Relaxed point defects in Ca4Ti3O10 (Pbca)

Each is one defect in a periodic cell, named by the atoms that it adds and removes. Nearby atoms may have rearranged, and its site needn't be the most stable one. Unless it was free, the lattice is the bulk crystal's, which may come from another functional.

One interstitial Cu atom (Ca64CuO160Ti48, charge +1), loosely relaxed in r2SCAN:
273
Lattice="0 10.9061 0 -10.7837 5.4531 0 0 0 27.0072" pbc="T T T"
O -1.136 1.557 0.289
O -6.959 4.28 0.294
O -1.571 4.288 0.27
O -6.532 7.008 0.303
O -1.118 7.007 0.278
O -6.946 9.726 0.278
O -1.56 9.737 0.305
O -6.511 12.466 0.27
Ca -8.083 11.024 1.841
O -3.09 2.635 1.902
Ca -5.432 2.934 1.867
Ca -0.051 2.903 1.865
O -5.02 5.346 1.925
O -10.372 5.354 1.898
Ca -8.048 5.643 1.866
Ca -2.685 5.613 1.874
O -3.089 8.028 1.899
O -8.482 8.087 1.935
Ca -5.417 8.359 1.866
Ca -0.044 8.37 1.869
O -10.404 10.748 1.887
O -5 10.778 1.886
Ca -2.682 11.105 1.873
O -8.487 13.467 1.863
O -1.13 1.546 3.536
O -6.949 4.24 3.529
O -1.554 4.276 3.531
O -6.522 7.033 3.536
O -1.14 7.004 3.525
O -1.55 9.735 3.505
O -6.516 12.441 3.49
O -6.939 9.731 3.56
Ti -8.11 13.48 3.729
Ti -2.724 2.683 3.847
Ti -0.009 5.378 3.829
Ti -8.108 8.12 3.804
Ti -2.697 8.11 3.82
Ti -5.385 10.849 3.805
Ti -0.03 10.857 3.792
Ti -5.438 5.425 3.858
O -4.219 9.339 4.027
O -9.213 11.975 3.98
O -9.673 14.69 3.986
O -4.25 3.891 4.137
O -9.189 6.563 4.103
O -3.859 6.601 4.123
O -9.639 9.294 4.121
O -3.83 12.051 4.054
Ca -8.229 4.871 5.395
Ca -0.033 2.452 5.549
Ca -2.637 5.222 5.533
Ca -0.056 7.955 5.528
Ca -5.369 8.056 5.524
Ca -2.647 10.685 5.536
Ca -8.017 10.765 5.538
Ca -5.46 13.374 5.529
O -2.342 2.787 5.725
O -0.333 5.578 5.716
O -2.365 8.282 5.726
O -0.289 10.92 5.723
O -5.682 10.974 5.727
O -7.806 13.524 5.704
O -5.883 5.575 5.762
O -7.689 8.351 5.854
Cu -7.51 6.731 6.797
O -8.345 5.277 7.699
O -5.041 2.833 7.763
O -2.973 5.543 7.773
O -4.991 8.342 7.772
O -10.619 8.362 7.758
O -8.428 10.957 7.793
O -2.997 11.025 7.774
O -10.477 13.694 7.774
Ca -2.707 2.549 7.959
Ca -5.297 5.206 7.964
Ca -0.013 5.331 7.958
Ca -2.708 7.988 7.963
Ca -5.322 10.744 7.973
Ca -8.148 13.523 7.982
Ca -10.712 16.164 7.97
Ca -8.397 8.605 8.121
O -1.114 1.158 9.448
O -6.511 6.633 9.356
O -1.533 9.36 9.433
O -6.536 12.115 9.405
O -6.902 3.911 9.487
O -1.579 3.897 9.514
O -1.126 6.629 9.484
O -6.858 9.432 9.512
Ti -5.412 8.184 9.632
Ti -5.397 2.746 9.683
Ti -0.087 2.733 9.706
Ti -8.072 5.511 9.691
Ti -2.711 5.48 9.71
Ti -0.03 8.212 9.692
Ti -2.713 10.915 9.682
Ti -8.079 11.022 9.767
O -9.203 7.061 9.853
O -4.242 4.328 9.989
O -3.821 7.049 9.969
O -9.603 9.757 9.95
O -4.208 9.768 9.991
O -9.202 12.529 9.996
O -3.816 12.5 9.976
O -9.626 15.238 9.952
O -0.373 2.63 11.606
Ca -2.737 2.963 11.645
O -7.706 5.424 11.572
O -2.308 5.385 11.623
Ca -10.757 5.668 11.629
Ca -5.366 5.681 11.635
O -5.778 8.066 11.605
O -0.385 8.119 11.613
Ca -8.127 8.425 11.626
Ca -2.741 8.413 11.628
O -2.288 10.826 11.617
O -7.69 10.859 11.619
Ca -10.77 11.138 11.631
Ca -5.352 11.116 11.625
O -5.769 13.52 11.613
Ca -8.111 13.912 11.644
O -4.257 4.323 13.219
O -9.202 7.062 13.214
O -3.814 7.055 13.233
O -9.651 9.785 13.205
O -4.256 9.774 13.215
O -9.205 12.516 13.219
O -3.816 12.503 13.23
O -9.643 15.239 13.21
Ti -0.005 2.727 13.541
Ti -8.11 5.475 13.535
Ti -2.717 5.466 13.521
Ti -5.407 8.184 13.496
Ti -0.006 8.179 13.527
Ti -8.117 10.92 13.545
Ti -2.701 10.913 13.508
Ti -5.402 13.625 13.518
O -1.119 1.161 13.812
O -6.957 3.892 13.771
O -1.555 3.884 13.803
O -6.517 6.607 13.802
O -1.118 6.614 13.804
O -6.958 9.341 13.791
O -1.556 9.342 13.815
O -6.521 12.066 13.822
Ca -2.676 2.524 15.392
O -5.007 2.841 15.413
Ca -0.053 5.246 15.405
Ca -5.425 5.251 15.394
O -8.489 5.56 15.405
O -3.089 5.556 15.413
Ca -8.043 7.979 15.398
Ca -2.68 7.984 15.392
O -10.374 8.291 15.41
O -5.011 8.283 15.413
Ca -5.421 10.697 15.396
Ca -0.044 10.695 15.403
O -8.5 11.011 15.413
O -3.09 11.008 15.412
Ca -8.049 13.437 15.391
O -10.378 13.744 15.415
O -1.145 1.156 17.039
O -6.957 3.881 17.04
O -1.559 3.878 17.037
O -6.542 6.607 17.041
O -1.147 6.61 17.043
O -6.957 9.334 17.042
O -1.56 9.332 17.041
O -6.542 12.06 17.04
Ti -5.392 2.77 17.349
Ti -2.695 5.495 17.349
Ti -5.391 8.223 17.341
Ti 0 8.221 17.349
Ti -2.694 10.948 17.339
Ti -0.001 2.769 17.357
Ti -8.086 5.494 17.358
Ti -8.084 10.948 17.358
O -4.257 4.3 17.589
O -9.237 7.021 17.59
O -3.844 7.024 17.587
O -9.648 9.751 17.597
O -4.256 9.753 17.582
O -9.238 12.474 17.594
O -3.847 12.478 17.582
O -9.646 15.206 17.59
Ca -0.049 0.216 19.045
Ca -2.665 2.943 19.041
Ca -5.428 5.681 19.045
Ca -0.043 5.68 19.046
Ca -8.045 8.395 19.041
Ca -2.663 8.404 19.043
Ca -5.426 11.127 19.045
Ca -8.051 13.849 19.042
O -0.351 2.628 19.243
O -7.745 5.358 19.244
O -2.357 5.355 19.242
O -5.736 8.085 19.244
O -0.347 8.092 19.245
O -7.744 10.812 19.244
O -2.364 10.815 19.241
O -5.738 13.537 19.244
O -3.046 2.618 21.267
O -10.449 5.347 21.274
O -5.052 5.349 21.27
O -8.444 8.067 21.266
O -3.037 8.072 21.271
O -10.445 10.795 21.268
O -5.049 10.79 21.269
O -8.443 13.529 21.265
Ca -5.356 2.937 21.468
Ca -8.129 5.659 21.468
Ca -2.736 5.665 21.467
Ca -10.76 8.39 21.468
Ca -5.351 8.382 21.469
Ca -8.129 11.117 21.466
Ca -2.734 11.118 21.468
Ca -10.758 13.841 21.47
O -1.149 1.556 22.931
O -6.956 4.281 22.923
O -1.564 4.28 22.923
O -6.544 7.006 22.923
O -1.149 7.006 22.928
O -6.958 9.731 22.924
O -1.564 9.737 22.934
O -6.544 12.457 22.915
Ti -8.093 8.201 23.147
Ti 0.001 0.024 23.166
Ti -2.699 2.751 23.161
Ti -5.391 5.476 23.164
Ti -0.001 5.475 23.165
Ti -2.697 8.204 23.166
Ti -5.391 10.929 23.16
Ti -8.092 13.657 23.151
O -4.263 3.861 23.473
O -9.235 6.586 23.476
O -3.846 6.589 23.477
O -9.649 9.308 23.475
O -4.259 9.311 23.474
O -9.235 12.041 23.47
O -3.846 12.04 23.472
O -9.653 14.765 23.476
O -2.318 2.805 25.099
Ca -8.129 5.218 25.115
Ca -2.735 5.218 25.118
O -5.796 5.535 25.108
O -0.4 5.517 25.095
Ca -5.353 7.948 25.116
Ca -10.771 7.958 25.118
O -7.687 8.249 25.105
O -2.301 8.253 25.106
Ca -8.127 10.665 25.101
Ca -2.737 10.671 25.116
O -5.789 10.979 25.097
O -0.4 10.989 25.111
Ca -10.757 13.393 25.115
Ca -5.352 13.398 25.116
O -7.685 13.711 25.092
O -4.269 3.85 26.724
O -9.214 6.581 26.721
O -3.827 6.573 26.715
O -9.643 9.297 26.709
O -4.249 9.299 26.707
O -9.213 12.021 26.69
O -3.823 12.029 26.714
O -9.65 14.755 26.704
Ti -2.704 2.694 26.997
Ti -5.41 5.421 27.002
Ti -0.018 5.421 26.998
Ti -8.093 8.14 26.962
Ti -2.703 8.14 26.998
Ti -5.403 10.873 26.992
Ti -0.016 10.866 26.993
Ti -8.086 13.583 26.958

One interstitial Cu atom (Ca64CuO160Ti48, charge +3), loosely relaxed in r2SCAN:
273
Lattice="0 10.9061 0 -10.7837 5.4531 0 0 0 27.0072" pbc="T T T"
O -1.149 1.574 0.302
O -6.943 4.284 0.279
O -1.588 4.302 0.316
O -6.556 7.027 0.292
O -1.135 7.031 0.297
O -6.986 9.733 0.312
O -1.536 9.77 0.32
O -6.553 12.464 0.3
Ca -5.471 2.959 1.846
Ca -8.022 5.635 1.818
Ca -5.373 8.352 1.847
O -3.127 2.584 1.872
Ca -0.097 2.956 1.858
O -5.021 5.411 1.873
Ca -2.68 5.718 1.868
O -8.559 8.005 1.929
O -3.027 8.167 1.922
Ca -0.059 8.424 1.866
O -5.042 10.748 1.903
O -10.41 10.806 1.916
Ca -8.049 11.146 1.852
Ca -2.71 11.075 1.869
O -8.513 13.539 1.921
O -10.354 5.435 1.986
O -6.96 4.295 3.507
O -6.534 7.041 3.533
O -1.136 7.043 3.532
O -6.558 12.442 3.496
O -1.148 1.613 3.599
O -1.608 4.287 3.572
O -6.996 9.71 3.595
Ti -2.832 2.74 3.711
Ti -8.142 8.226 3.695
O -1.52 9.82 3.654
Ti -0.004 0.031 3.781
Ti -5.43 5.472 3.761
Ti -0.018 5.514 3.755
Ti -5.393 10.902 3.831
Ti -8.11 13.603 3.816
O -4.334 3.859 3.912
Ti -2.745 8.19 3.878
O -3.832 6.634 4.023
O -3.854 12.016 4.017
O -9.675 9.305 4.053
O -4.271 9.318 4.088
O -9.262 12.051 4.102
O -9.649 14.794 4.174
O -9.092 6.526 4.268
Ca -0.566 3.123 5.446
Ca -5.51 7.977 5.546
Ca -7.866 4.987 5.586
Ca -2.829 5.301 5.572
Ca -0.047 7.911 5.561
Ca -8.061 10.723 5.56
Ca -2.63 10.814 5.558
Ca -5.333 13.414 5.556
O -5.612 5.509 5.711
O -5.732 10.965 5.727
O -7.687 13.619 5.722
O -2.723 2.845 5.752
O -0.405 5.468 5.751
O -2.343 8.3 5.754
O -0.149 0.459 5.861
O -7.931 8.15 5.857
Cu -9.477 7.088 5.982
O -10.221 8.052 7.411
O -5.136 2.806 7.799
O -8.327 5.534 7.76
O -3.076 5.618 7.784
O -5.125 8.254 7.778
O -8.332 10.991 7.78
O -3.047 10.987 7.769
O -10.385 13.71 7.764
Ca -2.824 2.504 8.009
Ca -5.358 5.262 8.002
Ca -2.777 8.025 7.986
Ca -5.354 10.689 7.98
Ca -10.65 10.776 7.997
Ca -8.059 13.401 7.983
Ca -10.663 16.186 8.061
Ca -8.027 8.044 8.169
O -1.422 3.912 9.204
O -1.15 1.204 9.372
O -1.125 6.63 9.423
O -1.499 9.365 9.408
O -6.925 3.883 9.488
O -6.517 6.616 9.497
O -6.856 9.379 9.536
O -6.513 12.056 9.481
Ti -8.05 5.415 9.719
Ti -2.657 5.438 9.651
Ti -5.344 8.151 9.73
Ti -8.04 10.899 9.715
Ti -2.668 10.885 9.683
Ti -10.767 13.617 9.666
Ti -5.387 13.605 9.706
Ti -0.027 2.698 9.8
O -9.585 9.678 9.873
O -4.18 4.26 9.955
O -9.247 6.995 9.96
O -3.802 7.013 10.002
O -4.188 9.721 9.976
O -9.219 12.45 9.971
O -3.836 12.459 9.991
O -9.605 15.19 9.99
O -0.428 2.653 11.56
O -2.247 5.287 11.572
O -7.684 5.358 11.623
Ca -5.334 5.643 11.638
O -5.749 8.068 11.628
O -0.361 8.088 11.601
Ca -2.693 8.389 11.649
O -7.721 10.803 11.622
O -2.271 10.817 11.595
Ca -10.711 11.128 11.631
Ca -5.362 11.092 11.635
O -5.766 13.533 11.628
Ca -8.111 13.832 11.647
Ca -2.78 2.918 11.678
Ca -10.723 5.626 11.673
Ca -8.075 8.368 11.671
O -4.24 4.284 13.216
O -9.231 7.019 13.193
O -3.806 7.005 13.207
O -9.648 9.733 13.2
O -4.237 9.743 13.212
O -9.21 12.471 13.23
O -3.83 12.46 13.236
O -9.631 15.193 13.238
Ti -8.071 5.442 13.54
Ti -2.671 5.432 13.501
Ti -5.362 8.165 13.53
Ti -8.087 10.887 13.54
Ti -2.689 10.896 13.516
Ti -10.767 13.62 13.512
Ti -5.394 13.618 13.533
Ti -10.756 8.166 13.594
O -1.113 1.139 13.786
O -1.55 3.848 13.807
O -6.948 3.869 13.82
O -6.516 6.595 13.813
O -1.116 6.58 13.775
O -6.939 9.314 13.8
O -1.55 9.314 13.79
O -6.525 12.04 13.811
Ca -2.666 2.514 15.405
O -4.994 2.814 15.417
Ca -5.397 5.243 15.4
Ca -0.041 5.251 15.409
O -3.059 5.533 15.401
O -8.491 5.563 15.415
Ca -8.019 7.967 15.412
Ca -2.639 7.959 15.392
O -10.363 8.27 15.413
O -4.976 8.266 15.413
Ca -5.403 10.696 15.4
Ca -0.036 10.677 15.401
O -8.491 10.977 15.417
O -3.066 10.99 15.407
Ca -8.059 13.413 15.401
O -10.398 13.706 15.415
O -1.137 1.147 17.04
O -6.947 3.874 17.039
O -1.546 3.868 17.045
O -6.536 6.604 17.042
O -6.937 9.327 17.045
O -1.55 9.326 17.046
O -6.54 12.053 17.04
O -1.144 6.601 17.051
Ti -5.393 2.76 17.345
Ti -8.08 5.487 17.347
Ti -2.689 5.482 17.342
Ti -2.686 10.941 17.346
Ti -10.776 13.666 17.347
Ti -10.781 8.211 17.39
Ti -5.375 8.215 17.351
Ti -8.079 10.936 17.354
O -4.247 4.288 17.577
O -9.237 7.012 17.606
O -3.838 7.009 17.58
O -9.639 9.732 17.606
O -4.244 9.743 17.583
O -9.233 12.461 17.589
O -3.842 12.464 17.579
O -9.635 15.19 17.579
Ca -0.039 0.195 19.035
Ca -2.678 2.943 19.038
Ca -5.424 5.666 19.035
Ca -0.041 5.678 19.038
Ca -8.025 8.388 19.032
Ca -2.648 8.39 19.033
Ca -5.423 11.123 19.037
Ca -8.046 13.847 19.034
O -7.739 5.35 19.244
O -2.357 5.349 19.244
O -5.716 8.077 19.248
O -0.334 8.086 19.249
O -7.738 10.804 19.247
O -2.356 10.806 19.245
O -5.727 13.535 19.244
O -0.364 2.616 19.253
O -3.053 2.627 21.273
O -10.435 5.355 21.271
O -5.054 5.353 21.275
O -8.449 8.079 21.26
O -3.028 8.092 21.274
O -10.446 10.819 21.272
O -5.063 10.819 21.277
O -8.427 13.545 21.275
Ca -5.373 2.935 21.465
Ca -8.112 5.66 21.456
Ca -2.732 5.678 21.458
Ca -10.763 8.397 21.461
Ca -5.342 8.398 21.462
Ca -8.117 11.13 21.458
Ca -2.742 11.115 21.46
Ca -10.753 13.838 21.464
O -1.154 1.563 22.925
O -6.954 4.295 22.948
O -1.563 4.292 22.926
O -6.547 7.022 22.914
O -1.153 7.017 22.94
O -6.956 9.743 22.923
O -1.555 9.751 22.928
O -6.55 12.473 22.946
Ti -2.709 2.766 23.138
Ti -10.778 5.491 23.131
Ti -5.386 5.492 23.149
Ti -8.092 8.218 23.118
Ti -10.78 10.941 23.144
Ti -2.69 8.221 23.156
Ti -5.392 10.942 23.16
Ti -8.096 13.672 23.153
O -4.257 3.881 23.481
O -9.243 6.609 23.474
O -3.849 6.616 23.474
O -9.646 9.334 23.466
O -4.249 9.339 23.473
O -9.249 12.062 23.474
O -3.857 12.066 23.48
O -9.652 14.789 23.48
O -2.296 2.817 25.103
Ca -8.12 5.241 25.094
Ca -2.746 5.25 25.101
O -0.41 5.534 25.112
O -5.793 5.577 25.1
Ca -10.745 7.978 25.085
Ca -5.352 7.985 25.098
O -7.702 8.277 25.102
O -2.289 8.296 25.114
Ca -8.132 10.707 25.1
Ca -2.753 10.699 25.098
O -5.806 10.977 25.111
O -0.412 11.005 25.117
Ca -10.744 13.421 25.114
Ca -5.38 13.412 25.107
O -7.723 13.72 25.116
O -4.266 3.88 26.69
O -9.226 6.592 26.701
O -3.828 6.618 26.732
O -9.674 9.316 26.727
O -4.26 9.324 26.714
O -9.235 12.045 26.722
O -3.852 12.046 26.708
O -9.663 14.79 26.755
Ti -0.019 0.017 26.94
Ti -2.7 2.714 26.943
Ti -8.08 8.169 26.93
Ti -5.39 5.449 26.958
Ti -0.024 5.435 26.962
Ti -2.678 8.187 26.988
Ti -5.409 10.887 26.994
Ti -8.102 13.622 26.983

One interstitial Cu atom (Ca64CuO160Ti48, charge +2, atomic moments summing to 0.9 μB), loosely relaxed in r2SCAN:
273
Lattice="0 10.9061 0 -10.7837 5.4531 0 0 0 27.0072" pbc="T T T"
O -1.144 1.578 0.299
O -6.951 4.289 0.292
O -1.586 4.304 0.315
O -6.545 7.028 0.297
O -1.129 7.034 0.303
O -6.979 9.735 0.314
O -1.546 9.769 0.315
O -6.543 12.465 0.3
O -3.122 2.586 1.875
Ca -0.075 2.944 1.865
Ca -5.466 2.954 1.859
O -5.006 5.397 1.871
Ca -8.043 5.641 1.852
Ca -2.672 5.711 1.877
O -8.533 8.014 1.94
O -3.04 8.149 1.915
Ca -5.392 8.359 1.871
Ca -0.057 8.438 1.885
O -10.404 10.802 1.915
O -5.025 10.752 1.901
Ca -8.048 11.119 1.872
Ca -2.689 11.079 1.887
O -8.507 13.52 1.92
O -10.374 5.422 1.978
O -6.944 4.283 3.502
O -6.528 7.02 3.544
O -1.127 7.038 3.531
O -6.549 12.435 3.501
O -1.148 1.604 3.589
O -1.585 4.277 3.571
O -6.97 9.698 3.594
O -1.526 9.795 3.635
Ti -2.812 2.728 3.728
Ti -10.779 5.487 3.828
Ti -5.408 5.469 3.765
Ti -0.015 5.506 3.764
Ti -8.147 8.194 3.751
Ti -5.395 10.889 3.841
Ti -8.104 13.593 3.822
O -4.314 3.855 3.929
Ti -2.736 8.191 3.875
O -3.818 6.617 4.017
O -3.846 12.015 4.027
O -9.653 9.322 4.051
O -4.265 9.309 4.09
O -9.25 12.047 4.116
O -9.638 14.779 4.147
O -9.13 6.536 4.239
Ca -0.501 3.07 5.449
Ca -7.862 5.023 5.544
Ca -2.799 5.285 5.564
Ca -0.046 7.928 5.558
Ca -5.515 7.98 5.554
Ca -8.055 10.684 5.561
Ca -2.607 10.798 5.561
Ca -5.339 13.415 5.552
O -2.681 2.841 5.748
O -5.603 5.502 5.714
O -0.396 5.456 5.741
O -5.729 10.974 5.732
O -7.684 13.645 5.727
O -0.246 0.333 5.844
O -7.868 8.188 5.848
O -2.344 8.277 5.751
Cu -9.473 7.028 6.12
O -10.336 8.165 7.565
O -8.411 5.604 7.713
O -5.098 2.807 7.789
O -3.061 5.604 7.783
O -5.097 8.273 7.781
O -8.354 10.971 7.782
O -3.04 10.984 7.777
O -10.397 13.707 7.762
Ca -2.791 2.494 7.998
Ca -5.348 5.256 7.991
Ca -2.764 8.006 7.977
Ca -10.679 10.704 7.979
Ca -5.349 10.697 7.98
Ca -8.076 13.384 7.97
Ca -10.735 16.125 8.032
Ca -8.048 8.103 8.141
O -1.474 3.901 9.291
O -1.14 1.177 9.399
O -6.932 3.906 9.42
O -1.114 6.61 9.418
O -1.52 9.343 9.418
O -6.524 6.626 9.454
O -6.858 9.393 9.532
O -6.519 12.074 9.458
Ti -0.015 2.691 9.728
Ti -8.074 5.434 9.678
Ti -2.668 5.432 9.659
Ti -5.356 8.15 9.717
Ti -8.053 10.906 9.718
Ti -2.68 10.877 9.687
Ti -10.775 13.599 9.663
Ti -5.388 13.613 9.689
O -9.59 9.711 9.906
O -4.206 4.283 9.961
O -9.222 7.022 9.96
O -3.803 7.026 9.992
O -4.201 9.733 9.986
O -9.21 12.472 9.972
O -3.834 12.471 9.985
O -9.616 15.205 9.965
O -0.393 2.646 11.551
O -2.262 5.317 11.583
O -7.693 5.361 11.597
Ca -5.349 5.647 11.63
Ca -10.725 5.654 11.645
O -5.762 8.061 11.623
O -0.365 8.08 11.597
Ca -2.699 8.391 11.644
O -7.709 10.819 11.623
O -2.273 10.815 11.598
Ca -10.723 11.111 11.624
Ca -5.36 11.108 11.627
O -5.784 13.549 11.611
Ca -8.121 13.851 11.632
Ca -2.74 2.927 11.652
Ca -8.093 8.385 11.657
O -4.246 4.295 13.211
O -9.222 7.027 13.194
O -3.809 7.017 13.211
O -9.644 9.746 13.202
O -4.246 9.752 13.207
O -9.207 12.484 13.227
O -3.827 12.474 13.214
O -9.641 15.205 13.221
Ti -8.075 5.447 13.521
Ti -2.678 5.442 13.5
Ti -5.371 8.171 13.521
Ti -8.083 10.901 13.535
Ti -2.69 10.901 13.51
Ti -10.769 13.625 13.507
Ti -5.389 13.627 13.517
Ti -10.76 8.174 13.559
O -1.117 1.144 13.778
O -6.951 3.873 13.803
O -1.553 3.854 13.789
O -6.518 6.594 13.804
O -1.117 6.587 13.782
O -6.944 9.32 13.8
O -1.556 9.317 13.789
O -6.518 12.046 13.807
Ca -2.662 2.518 15.394
O -4.994 2.821 15.41
Ca -5.402 5.245 15.394
Ca -0.036 5.248 15.401
O -3.065 5.534 15.403
O -8.488 5.558 15.406
Ca -8.031 7.967 15.403
Ca -2.644 7.96 15.388
O -10.374 8.273 15.401
O -4.981 8.268 15.411
Ca -5.406 10.695 15.396
Ca -0.034 10.685 15.389
O -8.489 10.989 15.415
O -3.072 11 15.403
Ca -8.055 13.419 15.394
O -10.393 13.717 15.412
O -1.136 1.146 17.037
O -6.949 3.875 17.037
O -1.551 3.867 17.04
O -6.535 6.603 17.038
O -1.141 6.6 17.046
O -6.943 9.326 17.042
O -1.555 9.326 17.041
O -6.536 12.053 17.038
Ti -5.39 2.763 17.341
Ti -8.081 5.489 17.34
Ti -2.688 5.485 17.341
Ti -5.379 8.216 17.346
Ti -8.079 10.94 17.35
Ti -2.686 10.942 17.342
Ti -10.776 13.669 17.341
Ti -10.781 8.213 17.372
O -4.249 4.292 17.58
O -9.234 7.017 17.593
O -3.837 7.013 17.581
O -9.643 9.739 17.594
O -4.248 9.746 17.581
O -9.231 12.467 17.589
O -3.841 12.469 17.579
O -9.639 15.196 17.579
Ca -0.039 0.202 19.037
Ca -2.671 2.943 19.038
Ca -5.429 5.668 19.036
Ca -0.038 5.68 19.038
Ca -8.031 8.39 19.033
Ca -2.648 8.394 19.034
Ca -5.425 11.125 19.038
Ca -8.046 13.852 19.035
O -0.355 2.619 19.247
O -2.353 5.35 19.244
O -7.746 5.355 19.241
O -5.721 8.079 19.246
O -0.334 8.088 19.247
O -7.742 10.804 19.245
O -2.357 10.809 19.243
O -5.729 13.536 19.243
O -3.05 2.623 21.274
O -10.438 5.355 21.276
O -5.055 5.353 21.274
O -8.446 8.079 21.266
O -3.029 8.092 21.274
O -10.442 10.814 21.274
O -5.063 10.816 21.278
O -8.428 13.542 21.276
Ca -5.37 2.936 21.465
Ca -8.117 5.664 21.46
Ca -2.733 5.68 21.46
Ca -10.761 8.396 21.462
Ca -5.344 8.399 21.464
Ca -8.115 11.131 21.461
Ca -2.742 11.115 21.463
Ca -10.752 13.843 21.466
O -1.151 1.564 22.931
O -6.955 4.295 22.945
O -1.564 4.293 22.925
O -6.544 7.023 22.918
O -1.15 7.016 22.937
O -6.957 9.743 22.929
O -1.558 9.751 22.933
O -6.546 12.474 22.946
Ti -2.705 2.765 23.146
Ti -10.778 5.489 23.147
Ti -8.091 8.216 23.133
Ti -5.388 5.491 23.155
Ti -2.69 8.219 23.163
Ti -10.779 10.941 23.15
Ti -5.39 10.94 23.169
Ti -8.094 13.671 23.16
O -4.259 3.875 23.481
O -9.238 6.604 23.478
O -3.847 6.609 23.475
O -9.65 9.328 23.472
O -4.252 9.332 23.475
O -9.243 12.056 23.478
O -3.85 12.059 23.483
O -9.654 14.782 23.482
O -2.293 2.819 25.104
Ca -8.127 5.238 25.11
Ca -2.743 5.246 25.107
O -0.409 5.535 25.113
O -5.798 5.57 25.101
Ca -10.743 7.971 25.101
Ca -5.357 7.979 25.107
O -7.705 8.272 25.111
O -2.288 8.288 25.111
Ca -8.129 10.698 25.111
Ca -2.739 10.693 25.11
O -5.805 10.978 25.11
O -0.399 11.003 25.123
Ca -10.743 13.421 25.126
Ca -5.379 13.407 25.113
O -7.719 13.723 25.117
O -4.267 3.875 26.69
O -9.224 6.592 26.718
O -3.826 6.611 26.724
O -9.67 9.314 26.736
O -4.259 9.321 26.708
O -9.231 12.041 26.72
O -3.845 12.045 26.706
O -9.66 14.784 26.76
Ti -0.015 0.011 26.973
Ti -2.7 2.715 26.954
Ti -5.395 5.444 26.968
Ti -0.021 5.439 26.972
Ti -8.078 8.166 26.957
Ti -2.686 8.179 26.997
Ti -5.399 10.886 27.004
Ti -8.098 13.615 26.996
